Relaxed structures: amorphous H46B44C10 at 1.953 g/cm³

A learned potential made each cell by melting and quenching, and DFT then relaxed it at 0 K.

A cell of the glass, at a fixed density (B65C15H67), relaxed in r2SCAN+rVV10:
147
Lattice="9.3142 0 0 0 9.3142 0 0 0 9.3142" pbc="T T T"
B 0.714 6.748 0.031
B 4.575 0.115 0.053
B 5.023 5.48 0.1
H 3.037 2.224 0.285
B 3.597 8.011 0.364
B 2.103 8.977 0.356
B 7.356 7.553 0.465
C 5.861 0.648 0.622
C 8.35 2.063 0.581
H 6.603 4.071 0.594
C 0.867 4.246 0.746
H 4.829 2.551 0.799
H 8.237 3.108 0.819
B 9.268 5.49 0.926
C 2.36 4.357 1.03
C 6.241 4.992 1.048
B 0.655 8.208 1.043
B 7.495 5.935 1.11
B 4.243 6.737 1.235
B 3.412 0.032 1.314
H 1.204 1.182 1.285
C 5.559 1.932 1.307
H 0.498 3.447 1.345
H 2.719 3.368 1.301
B 8.368 8.736 1.333
H 6.266 9.29 1.353
H 6.426 2.527 1.525
H 5.252 7.27 1.452
B 8.35 1.042 1.809
B 0.883 6.677 1.811
B 1.695 0.155 1.896
H 2.595 4.958 1.892
H 3.607 6.312 2.104
H 5.086 1.644 2.224
B 7.51 7.42 2.167
H 8.431 3.535 2.337
H 4.925 3.852 2.28
H 3.883 0.14 2.372
B 0.7 1.536 2.403
C 5.64 4.661 2.403
B 8.649 6.16 2.399
H 1.869 6.41 2.372
H 7.423 1.247 2.548
H 3.418 2.351 2.491
H 1.141 2.606 2.459
B 9.152 7.805 2.573
H 5.003 5.476 2.718
H 5.707 8.4 2.872
H 1.528 4.264 3.097
C 6.412 7.65 3.228
H 9.155 5.561 3.349
H 5.816 6.762 3.344
H 6.151 1.987 3.441
B 8.084 3.611 3.432
B 1.395 0.456 3.504
B 8.964 1.03 3.546
H 3.396 7.602 3.49
B 3.626 2.297 3.638
B 6.567 4.407 3.628
H 4.709 0.002 3.745
H 3.901 4.663 3.887
B 8.064 5.213 3.949
B 0.13 8.727 4.046
H 6.962 0.098 4.214
B 6.825 2.719 4.208
C 1.448 4.14 4.17
B 4.326 0.874 4.431
H 3.374 6.117 4.431
B 2.535 1.303 4.532
B 5.222 2.288 4.456
B 8.503 2.347 4.475
B 4.136 3.713 4.527
C 3.608 7.176 4.469
B 2.497 3.09 4.646
B 9.272 4.011 4.626
H 1.828 5.076 4.583
B 6.881 8.136 4.635
H 1.218 6.53 4.748
H 4.659 7.296 4.664
B 8.008 0.191 4.888
B 5.78 3.808 5.034
B 8.52 7.7 5.033
B 1.643 9.223 5.066
B 6.567 5.343 5.228
H 5.744 6.158 5.253
B 8.222 6.045 5.422
B 0.975 7.508 5.355
H 2.108 2.211 5.52
H 3.312 3.626 5.541
B 2.749 7.902 5.539
H 6.14 8.011 5.548
B 3.322 0.21 5.582
B 7.667 1.679 5.72
H 0.967 0.422 5.892
B 5.169 1.059 5.877
H 5.97 0.243 6.106
B 8.999 2.954 6.074
B 9.139 4.693 6.296
H 0.654 2.411 6.476
B 6.5 4.014 6.611
H 0.818 5.099 6.717
H 4.594 6.059 6.728
H 0.69 7.361 6.703
B 7.642 5.382 6.784
H 4.046 2.606 6.861
C 7.29 2.587 6.907
B 1.968 7.231 6.877
H 3.441 4.372 6.962
B 3.299 8.708 7.007
C 4.79 1.869 7.102
H 2.134 5.993 7.118
H 7.889 8.111 7.062
H 9.262 9.227 7.114
H 1.51 1.08 7.396
B 8.128 3.857 7.387
H 1.758 4.097 7.392
H 5.63 4.109 7.44
H 5.595 7.596 7.585
C 2.775 4.024 7.746
C 8.449 8.809 7.692
B 4.066 0.731 7.827
B 6.006 2.571 7.766
H 7.76 6.179 7.84
B 4.941 6.526 7.751
H 7.763 0.324 7.854
B 2.284 0.471 8.001
H 0.03 2.16 8.003
H 2.911 2.976 7.951
B 4.382 8.188 8.139
H 5.862 5.875 8.293
B 2.509 8.05 8.296
B 2.081 6.423 8.405
H 8.206 3.967 8.547
H 0.282 0.742 8.906
H 6.023 2.968 8.853
C 0.179 1.803 8.999
H 0.738 3.946 9.031
B 3.064 4.82 9.049
B 8.379 6.404 9.03
B 3.746 6.528 8.956
B 8.801 8.079 9.044
H 6.578 0.692 9.128
H 4.468 4.398 9.06
H 6.38 7.837 9.228
B 3.183 1.126 9.266
H 7.491 1.865 9.29
H 1.128 2.206 9.312

A cell of the glass, at a fixed density (B65C15H69), relaxed in r2SCAN+rVV10:
149
Lattice="9.3207 0 0 0 9.3207 0 0 0 9.3207" pbc="T T T"
B 2.402 8.371 0.081
C 7.331 3.581 0.235
H 8.674 7.237 0.342
B 0.41 2.2 0.447
B 3.765 7.334 0.351
C 9.098 8.234 0.4
H 8.86 5.624 0.492
B 3.791 9.025 0.668
H 5.611 1.372 0.823
H 5.932 8.038 0.801
B 2.057 1.94 0.865
B 2.1 6.745 0.934
H 8.324 8.823 0.854
H 9.155 1.317 0.954
H 5.197 3.393 1.001
H 6.461 5.808 1.139
B 2.901 3.45 1.215
B 1.114 8.235 1.201
B 2.321 0.317 1.303
H 7.545 1.503 1.334
H 7.34 3.558 1.306
B 1.929 4.853 1.332
B 6.49 0.804 1.355
B 1.198 3.187 1.593
H 4.438 5.418 1.742
B 4.714 8.012 1.652
H 8.72 4.701 1.811
B 3.733 6.477 1.783
B 6.374 8.549 1.791
H 4.108 2.187 1.922
B 4.516 3.361 1.964
B 6.865 5.956 2.23
H 6.623 2.892 2.438
B 0.387 4.426 2.377
B 3.452 4.718 2.365
B 7.134 1.742 2.563
H 7.42 4.879 2.553
B 1.15 7.266 2.648
B 3.53 9.108 2.564
B 7.248 7.509 2.699
B 1.624 8.992 2.743
H 8.863 0.727 2.769
B 5.92 0.407 2.903
B 0.4 2.736 3.015
C 3.946 7.489 2.965
B 8.707 6.981 3.133
C 8.537 1.685 3.181
B 5.701 3.423 3.18
B 4.304 2.233 3.296
H 1.051 0.42 3.412
C 4.49 0.712 3.398
B 0.511 5.802 3.429
B 6.52 4.849 3.533
H 1.5 2.28 3.642
H 8.043 3.966 3.635
B 2.516 7.872 3.621
B 6.154 6.552 3.681
C 3.036 5.036 3.83
H 6.736 0.246 3.925
H 3.392 2.663 3.89
B 2.056 6.242 3.885
B 0.016 4.082 3.988
H 5.575 2.574 4.056
C 4.799 7.122 4.13
H 8.515 1.533 4.252
H 4.342 0.441 4.437
B 7.514 7.32 4.374
B 1.053 2.968 4.623
B 8.691 6.12 4.716
H 4.976 8.041 4.697
H 4.899 3.983 4.795
B 7.853 4.435 4.802
H 8.305 9.184 4.782
B 2.124 4.184 4.856
H 2.554 8.374 4.861
B 3.89 4.497 5.04
B 6.99 5.821 4.973
B 3.921 6.214 5.03
B 7.152 9.076 4.988
H 1.429 0.476 5.134
H 7.314 2.496 5.127
B 0.964 6.049 5.216
B 2.381 7.128 5.253
H 6.86 7.896 5.311
H 0.682 2.292 5.503
H 5.184 2.597 5.699
H 0.337 8.522 5.679
C 7.345 3.359 5.78
H 8.354 1.404 5.915
H 2.854 1.632 5.944
B 5.037 1.412 6.027
H 6.435 5.806 6.004
C 1.008 9.307 5.993
H 3.498 9.295 6.038
C 6.147 0.36 6.132
B 2.892 4.002 6.322
B 1.401 4.843 6.326
C 3.623 0.997 6.366
H 8.15 3.154 6.469
B 4.18 5.283 6.537
H 0.516 0.73 6.572
B 7.673 0.766 6.583
B 6.025 3.37 6.552
B 3.358 6.799 6.642
H 5.672 8.804 6.563
H 1.769 8.894 6.625
H 0.543 4.175 6.72
B 1.607 6.58 6.729
H 8.8 5.394 6.838
H 8.395 7.768 6.849
H 3.875 7.782 7.039
H 8.293 0.016 7.405
H 3.475 0.958 7.441
H 1.005 2.408 7.426
C 5.141 4.331 7.354
H 5.771 7.044 7.36
H 0.86 7.199 7.368
B 6.354 1.265 7.518
B 2.569 5.359 7.478
H 6.062 2.466 7.559
B 3.723 3.687 7.648
B 7.856 7.068 7.64
H 8.869 3.356 7.821
H 7.459 5.052 7.828
C 8.373 5.639 7.79
H 1.786 0.766 8.142
B 8.024 1.108 8.126
B 9.258 2.238 8.178
H 5.634 4.755 8.216
C 6.449 7.373 8.154
H 5.646 0.827 8.341
H 2.09 8.429 8.281
H 6.185 8.393 8.407
B 1.591 1.854 8.491
H 4.223 6.872 8.714
H 9.311 8.603 8.718
H 4.112 2.268 8.783
B 3.028 2.767 8.933
C 9.27 5.141 8.926
H 1.67 6.679 8.975
H 6.216 6.714 8.986
H 7.627 0.64 9.125
B 8.833 3.628 9.145
B 2.98 4.5 9.067
B 1.489 5.442 9.064
H 4.391 0.383 9.247
H 6.722 2.748 9.241
H 6.811 4.491 9.313
H 3.973 5.074 9.313

A cell of the glass, at a fixed density (B65C14H67), relaxed in r2SCAN+rVV10:
146
Lattice="9.2748 0 0 0 9.2748 0 0 0 9.2748" pbc="T T T"
H 5.1 1.931 0.043
H 2.425 7.702 0.001
B 6.532 0.266 0.226
B 7.123 3.439 0.222
C 0.125 1.689 0.264
B 9.23 7.446 0.35
H 6.437 8.378 0.336
H 0.887 6.474 0.412
B 9.119 5.804 0.617
B 3.903 0.306 0.655
C 5.249 1.053 0.661
B 8.703 2.978 0.75
H 4.427 3.598 0.83
B 4.283 5.775 0.82
H 1.563 4.294 0.871
B 6.497 6.255 0.944
H 5.444 6.839 0.865
B 0.395 4.345 1.037
B 2.771 1.581 1.05
H 7.373 0.511 1.184
B 2.773 7.957 1.212
C 4.739 4.422 1.448
H 2.37 5.857 1.433
B 7.994 6.935 1.429
B 0.137 0.701 1.498
B 6.293 4.468 1.47
C 3.215 6.53 1.641
H 3.704 8.763 1.627
B 6.377 1.273 1.675
H 3.708 2.315 1.707
B 7.342 2.901 1.834
B 8.982 8.353 1.786
H 5.531 8.542 1.864
B 1.407 8.603 1.898
B 1.674 1.039 2.314
B 2.609 2.608 2.264
B 8.8 5.362 2.317
B 8.91 3.46 2.376
H 4.26 4.304 2.404
B 7.056 5.805 2.461
H 3.393 6.384 2.7
H 3.949 0.64 2.843
B 7.471 4.245 2.889
H 4.97 7.317 2.917
C 5.362 8.317 2.898
B 0.269 1.839 2.97
B 6.9 1.487 3.121
B 0.508 7.805 3.151
H 6.346 8.259 3.332
H 7.502 0.34 3.377
H 6.511 6.271 3.379
H 1.728 5.971 3.478
B 0.404 6.148 3.452
B 1.785 8.843 3.475
C 4.428 0.009 3.579
B 2.385 3.544 3.583
B 1.794 1.962 3.728
H 5.071 2.929 3.812
B 8.506 0.938 3.888
B 0.688 3.256 3.876
H 5.253 4.668 3.874
H 6.381 1.987 4.024
H 7.167 4.078 3.998
H 2.822 7.373 4.101
H 4.948 0.762 4.152
B 1.383 4.98 4.266
H 7.711 7.291 4.317
C 4.879 3.812 4.413
H 4.752 6.519 4.377
B 3.349 8.62 4.504
B 0.297 8.937 4.455
B 8.85 7.207 4.577
C 3.45 3.967 4.704
B 1.999 0.429 4.804
H 2.387 1.654 4.82
H 8.267 1.773 4.76
H 0.067 3.234 4.86
H 6.536 5.663 4.946
B 3.733 6.819 4.87
H 6.263 8.087 4.945
B 9.23 5.542 4.967
H 8.324 4.843 5.07
B 2.884 5.356 5.056
H 5.845 0.464 5.349
H 5.432 3.769 5.334
H 3.15 3.313 5.534
B 8.671 0.732 5.593
H 7.566 3.368 5.557
C 6.198 8.798 5.747
H 6.195 2.293 5.804
B 1.357 5.247 5.958
C 6.485 5.759 6.014
B 9 8.243 5.964
B 1.01 0.104 6.12
B 3.89 7.959 6.096
B 2.82 9.273 6.186
C 7.048 2.756 6.287
H 5.471 5.627 6.348
H 6.85 6.725 6.3
H 0.822 2.618 6.435
B 0.151 6.536 6.374
B 7.525 9.074 6.431
H 7.112 5.025 6.473
B 3.265 6.401 6.461
H 1.312 4.234 6.566
B 0.316 1.609 6.73
H 4.569 1.674 6.726
H 2.656 2.25 6.71
B 7.863 1.567 6.83
C 5.221 8.329 6.757
B 3.474 1.291 6.997
H 3.945 4.025 6.966
H 8.597 6.093 7.05
H 6.652 3.386 7.07
H 4.054 5.818 7.089
B 1.714 6.432 7.214
B 0.864 7.918 7.16
B 2.65 7.859 7.256
H 1.035 0.923 7.445
H 5.586 7.498 7.361
H 5.049 9.125 7.467
H 6.107 1.151 7.63
H 7.355 8.684 7.644
H 8.939 4.244 7.81
B 7.116 0.664 7.992
B 2.898 2.507 7.99
C 3.794 3.738 7.998
H 7.545 7.054 8.084
H 6.016 4.993 8.156
B 8.669 1.36 8.278
H 1.684 2.955 8.333
H 1.713 5.856 8.25
H 4.787 3.553 8.383
H 3.36 4.578 8.517
C 0.345 8.38 8.509
H 8.717 8.986 8.466
B 2.842 0.902 8.734
B 3.257 8.438 8.719
H 6.554 2.741 8.756
H 4.361 8.007 8.817
B 8.509 4.44 8.895
H 4.278 5.975 8.926
H 1.107 9.033 8.903
B 6.784 4.998 9.035
B 1.593 1.933 9.12
B 7.697 6.428 9.056

A cell of the glass, at a fixed density (B64C15H68), relaxed in r2SCAN+rVV10:
147
Lattice="9.282 0 0 0 9.282 0 0 0 9.282" pbc="T T T"
B 3.784 9.215 0.046
H 6.019 2.38 0.111
H 6.775 3.726 0.096
C 3.053 3.093 0.238
H 8.226 6.512 0.17
C 9.038 2.189 0.323
H 6.078 6.932 0.277
H 0.631 2.853 0.475
B 8.56 8.724 0.45
H 8.225 2.828 0.649
B 0.977 8.694 0.586
H 6.962 5.367 0.703
B 9.118 7.147 0.815
B 1.585 6.803 1.122
B 9.207 0.907 1.181
B 5.636 2.072 1.153
B 2.985 5.552 1.338
H 4.537 7.787 1.329
H 2.131 1.336 1.448
H 0.246 4.265 1.365
B 4.547 0.783 1.528
B 3.992 2.502 1.519
C 3.848 8.588 1.534
H 5.695 4.329 1.6
H 5.108 6.066 1.574
H 6.658 9.18 1.562
B 2.537 3.414 1.747
B 1.434 0.482 1.781
H 2.184 4.646 1.78
B 2.27 8.285 1.803
H 7.965 4.729 1.898
B 7.9 0.198 1.996
H 3.501 1.43 2.041
H 1.521 2.985 2.113
H 7.003 7.098 2.121
B 5.352 3.394 2.181
C 9.015 4.794 2.155
C 4.223 5.888 2.181
B 0.186 6.28 2.163
B 8.086 7.59 2.163
B 6.087 0.76 2.252
H 7.646 2.717 2.414
B 6.591 2.271 2.582
H 4.013 6.804 2.713
B 1.604 6.914 2.853
B 0.303 0.772 2.981
B 4.604 9.172 2.957
H 2.03 8.117 3.089
B 3.839 3.179 3.158
H 6.885 5.109 3.25
H 5.495 8.418 3.258
H 8.905 3.072 3.401
B 4.476 4.936 3.381
B 8.381 8.74 3.378
H 0.356 8.877 3.384
C 9.19 4.109 3.461
H 2.364 4.887 3.472
H 2.279 6.376 3.621
H 1.567 2.367 3.666
B 9.041 7.097 3.654
H 0.928 4.156 3.794
B 5.61 2.879 3.853
C 3.17 4.371 3.942
H 8.236 6.266 3.94
C 3.717 0.472 4.101
B 6.115 4.779 4.065
C 1.059 1.559 4.188
H 8.578 4.57 4.226
H 4.993 6.993 4.292
H 7.712 9.06 4.28
B 4.102 2.009 4.387
B 2.331 0.734 4.556
B 5.115 5.928 4.738
H 3.229 7.686 4.949
H 1.522 7.795 4.864
H 6.484 7.845 4.864
C 0.489 7.527 4.99
B 6.443 3.504 5.231
H 8.969 2.837 5.283
H 2.472 6.139 5.321
B 3.48 8.786 5.314
B 5.371 2.184 5.44
H 1.559 4.126 5.371
B 2.797 4.076 5.384
H 9.256 8.398 5.366
C 0.524 2.165 5.476
H 7.537 3.178 5.497
B 6.147 5.066 5.718
H 0.661 5.335 5.908
B 6.26 8.314 5.904
H 8.339 6.154 5.976
H 8.403 0.229 6.12
B 3.741 2.832 6.055
B 0.332 6.458 6.051
C 2.183 0.16 6.246
B 5.948 0.806 6.221
H 0.108 1.454 6.177
B 1.543 3.085 6.175
H 1.187 9.072 6.235
B 2.966 5.658 6.262
H 6.986 5.525 6.36
B 4.696 5.699 6.39
B 4.757 8.85 6.494
B 5.325 3.715 6.577
H 2.223 1.145 6.672
B 7.425 9.275 6.692
H 3.347 2.185 6.943
B 3.751 4.386 6.907
B 3.18 8.572 7.008
B 8.293 6.568 7.146
H 2.834 7.347 7.115
H 8.149 4.127 7.218
B 5.452 7.393 7.162
B 7.123 7.667 7.287
H 5.027 6.214 7.503
H 0.292 0.337 7.633
H 5.752 3.416 7.622
C 1.389 3.634 7.606
H 0.318 3.742 7.599
B 1.952 6.521 7.57
C 0.494 7.114 7.601
B 5.089 0.82 7.729
B 6.816 1.16 7.701
H 7.264 2.238 7.778
B 2.325 4.889 7.768
H 4.413 1.733 7.946
B 8.035 4.928 8.072
B 4.547 8.511 8.117
B 0.358 8.603 8.196
H 1.646 1.457 8.452
B 7.438 8.879 8.46
H 6.033 0.974 8.646
H 8.894 1.987 8.555
H 6.047 5.054 8.556
B 9.063 6.124 8.582
B 1.78 2.594 8.663
B 6.093 7.713 8.691
H 0.055 4.96 8.832
H 1.584 8.845 8.789
B 3.547 4.491 8.936
H 3.522 6.806 8.928
H 3.686 2.325 9.04
H 2.956 0.711 9.098
H 4.68 4.724 9.062
C 6.933 4.751 9.098
B 2.618 6.042 9.102
H 6.375 8.811 9.253

A cell of the glass, at a fixed density (B66C15H68), relaxed in r2SCAN+rVV10:
149
Lattice="9.3526 0 0 0 9.3526 0 0 0 9.3526" pbc="T T T"
B 8.017 2.414 0.015
B 4.869 2.135 0.067
B 0.383 2.583 0.307
B 4.857 8.638 0.265
C 7.502 8.012 0.351
H 0.156 9.312 0.386
B 3.933 0.724 0.514
H 1.124 1.706 0.51
C 4.223 3.537 0.454
B 7.384 3.984 0.518
H 4.867 4.413 0.518
C 3.124 6.275 0.507
H 6.977 7.091 0.529
H 2.697 7.271 0.604
H 2.349 5.575 0.754
H 4.798 7.647 0.854
B 5.602 0.694 0.979
B 0.75 4.139 1.024
H 6.3 4.067 1.047
B 8.627 5.075 1.058
H 3.901 6.198 1.262
H 7.877 8.321 1.306
H 1.619 9.238 1.314
B 8.612 3.281 1.419
C 0.55 9.048 1.359
H 0.418 7.974 1.485
B 3.46 3.456 1.781
H 8.398 5.965 1.759
H 6.323 6.381 1.923
B 3.356 1.228 1.966
H 2.065 1.452 2.115
H 6.295 2.545 2.17
B 7.037 3.451 2.174
H 2.936 4.582 2.208
B 1.833 3.897 2.29
B 9.09 0.53 2.403
B 6.304 0.165 2.46
H 4.528 3.5 2.512
H 1.219 6.207 2.493
H 6.089 8.254 2.491
H 4.163 8.004 2.58
B 4.86 0.913 2.692
B 8.345 2.194 2.783
H 4.408 5.236 2.841
H 8.36 7.599 2.776
H 2.072 7.675 2.837
C 7.721 0.629 2.944
B 2.467 2.404 2.856
B 4.14 2.382 2.958
B 6.543 6.127 3.055
C 1.859 6.691 3.226
B 4.985 8.582 3.211
H 0.694 1.028 3.31
H 1.52 4.332 3.341
C 6.775 4.495 3.309
H 9.109 5.057 3.347
H 2.803 6.155 3.259
H 2.459 9.247 3.335
H 0.013 2.668 3.386
B 5.261 5.224 3.634
B 7.713 7.16 3.659
B 8.1 5.406 3.829
B 1.626 0.353 4.027
H 0.618 8.785 4.029
H 0.154 6.916 4.136
B 7.56 1.356 4.327
B 5.175 2.232 4.297
B 3.299 2.735 4.4
B 8.598 2.762 4.445
B 5.809 3.782 4.452
H 3.248 3.892 4.562
B 5.695 6.571 4.584
B 1.826 1.917 4.675
B 7.538 3.974 4.69
B 1.229 6.651 4.695
H 3.102 7.656 4.708
C 5.123 7.967 4.678
H 3.98 0.576 4.927
C 6.155 1.206 5.033
B 8.643 6.603 4.965
B 6.145 9.001 5.015
B 7.696 8.103 5.058
H 4.053 2.163 5.197
H 1.46 4.565 5.202
B 1.005 8.595 5.188
C 0.59 2.48 5.349
B 5.101 5.107 5.33
C 3.834 8.003 5.417
H 1.631 7.58 5.486
B 8.777 1.498 5.561
C 1.7 5.52 5.649
B 2.108 0.435 5.731
H 2.78 5.581 5.668
B 8.856 9.174 5.691
C 3.6 0.082 5.807
B 7.91 5.26 5.832
B 6.448 4.245 5.937
H 4.13 4.994 5.963
H 0.744 3.27 6.057
B 6.279 5.934 6.194
B 7.6 6.899 6.268
H 3.837 7.31 6.254
B 5.902 1.605 6.537
H 8.99 4.788 6.508
H 8.156 1.775 6.64
B 7.463 8.571 6.585
H 3.746 3.095 6.653
H 1.364 5.55 6.674
B 0.825 9.108 6.79
H 1.56 0.852 6.889
B 8.41 0.531 7.118
B 4.429 0.604 7.069
H 6.827 2.17 7.204
B 4.551 2.453 7.232
B 6.207 3.29 7.177
H 5.877 6.113 7.275
H 0.366 2.133 7.423
H 7.793 7.455 7.395
H 0.168 7.216 7.549
H 1.88 7.274 7.456
H 5.336 7.553 7.459
B 6.591 0.387 7.615
C 1.015 7.879 7.691
H 5.165 3.608 7.802
B 8.943 4.491 7.761
H 3.597 6.901 7.861
B 5.304 8.596 7.95
H 3.11 5.232 7.955
B 9.138 2.842 8.11
H 2.03 3.778 8.067
H 8.915 0.523 8.183
B 7.536 3.589 8.204
H 2.832 8.518 8.193
H 2.507 1.932 8.325
B 3.602 1.5 8.361
B 3.75 9.162 8.43
H 4.706 5.731 8.484
C 3.656 6.016 8.469
B 1.009 3.9 8.637
H 7.117 6.037 8.56
H 5.917 2.193 8.695
H 1.07 8.113 8.742
B 7.892 5.222 8.847
H 3.521 3.77 9.019
B 0.303 5.373 9.126
H 0.858 6.379 9.141
H 8.363 7.794 9.087
B 6.457 9.026 9.192
B 6.724 1.377 9.265

A cell of the glass, at a fixed density (B65C15H69), relaxed in r2SCAN+rVV10:
149
Lattice="9.3207 0 0 0 9.3207 0 0 0 9.3207" pbc="T T T"
H 6.746 5.598 0.022
C 0.413 6.282 0.043
H 5.171 0.776 0.116
B 6.105 8.212 0.144
C 4.374 3.203 0.23
B 7.11 6.842 0.389
B 7.292 0.424 0.482
H 8.386 1.076 0.543
B 5.544 5.954 0.451
B 3.044 2.4 0.638
B 5.777 2.531 0.649
H 8.54 3.03 0.553
H 1.322 6.084 0.584
C 1.678 8.555 0.632
H 4.254 4.156 0.739
B 8.674 7.113 0.868
H 3.969 8.72 0.861
B 1.616 3.389 0.96
H 1.05 1.256 1.145
H 2.207 7.705 1.064
H 1.982 4.457 1.236
H 2.973 6.022 1.302
H 7.07 3.968 1.519
B 5.907 7.208 1.472
B 4.933 8.573 1.528
H 7.056 0.256 1.725
B 1.314 0.185 1.822
C 6.678 2.991 1.819
B 8.186 0.858 1.87
B 1.934 1.875 1.905
B 7.551 6.692 2.018
H 5.351 0.182 2.123
H 1.176 2.925 2.135
H 7.612 5.537 2.142
B 3.53 1.566 2.228
B 5.196 5.762 2.198
H 4.622 1.902 2.339
B 3.535 6.043 2.337
C 7.836 2.212 2.505
H 8.7 2.871 2.511
B 8.934 7.624 2.48
C 9.245 9.229 2.506
H 5.974 3.266 2.582
H 3.51 0.34 2.738
H 4.051 3.527 2.688
B 4.596 7.338 2.667
H 0.478 6.902 2.839
H 1.734 4.789 2.995
H 8.628 4.976 3.046
B 2.373 0.776 3.055
H 6.733 8.738 3.098
B 4.259 4.57 3.18
H 5.675 1.808 3.314
H 6.954 4.464 3.412
B 7.286 7.73 3.356
H 2.174 7.881 3.393
H 0.222 0.376 3.47
B 5.957 5.033 3.548
B 2.655 5.301 3.5
B 3.009 7.108 3.67
B 5.976 6.808 3.839
H 0.765 2.448 3.923
B 7.781 1.604 3.994
B 8.647 8.521 4.036
B 8.981 4.821 4.142
H 0.76 5.442 4.131
H 4.667 9.096 4.105
H 2.12 0.595 4.186
B 4.655 7.856 4.266
H 7.962 0.293 4.375
B 6.044 1.609 4.387
H 7.514 7.689 4.545
B 0.595 3.469 4.598
H 3.568 1.629 4.793
B 5.116 4.328 4.787
B 9.117 2.027 4.919
B 3.392 4.537 4.882
B 2.328 6.045 4.968
B 5.434 0.115 5.115
H 3.065 3.438 5.12
B 6.089 5.65 5.123
B 0.4 6.252 5.109
C 0.228 7.846 5.108
H 1.495 3.775 5.229
H 1.189 8.332 5.214
B 4.607 1.542 5.319
B 8.479 3.605 5.328
H 6.495 9.011 5.34
B 7.249 2.449 5.424
B 5.579 2.925 5.418
B 3.571 7.16 5.416
B 8.221 5.229 5.596
B 5.281 7.035 5.587
H 0.344 1.283 5.664
B 4.633 5.476 5.914
H 7.079 5.73 5.897
H 2.387 0.975 6.07
H 3.147 8.009 6.063
B 3.047 5.446 6.31
H 7.541 7.556 6.269
H 7.576 0.631 6.37
B 8.714 7.684 6.429
H 1.826 2.802 6.519
B 1.507 5.957 6.598
H 5.685 7.548 6.56
B 4.782 0.524 6.729
H 1.692 8.843 6.697
B 4.861 2.238 6.847
B 9.22 5.785 6.795
C 7.454 1.591 6.865
B 6.438 2.886 6.892
C 2.287 0.373 6.967
B 8.441 4.266 7.037
H 5.877 0.113 7.188
H 3.723 2.628 7.216
H 1.728 7.129 7.321
H 5.018 4.274 7.369
H 8.319 1.835 7.462
C 1.662 3.299 7.465
H 1.652 0.925 7.642
H 6.475 4.987 7.645
B 4.153 5.129 7.576
C 3.599 9.31 7.581
H 9.311 0.339 7.664
B 6.077 1.336 7.698
C 7.041 4.069 7.711
B 2.461 4.63 7.711
C 0.277 3.689 7.764
B 0.509 6.967 7.813
H 3.642 8.249 7.793
B 9.009 8.55 7.836
H 7.748 8.329 7.878
H 4.984 6.96 7.988
B 4.166 3.533 8.083
H 5.581 8.379 8.452
H 3.725 0.45 8.562
C 4.537 6.195 8.603
H 2.207 5.149 8.722
B 1.723 2.496 8.805
H 7.141 3.812 8.763
H 0.587 1.841 8.903
H 3.644 6.664 9.023
H 2.642 1.548 9.057
H 9.222 5.359 9.127
C 6.119 1.274 9.214
B 0.191 3.175 9.249
B 7.865 8.277 9.176
H 2.35 8.984 9.234
B 0.397 8.014 9.257
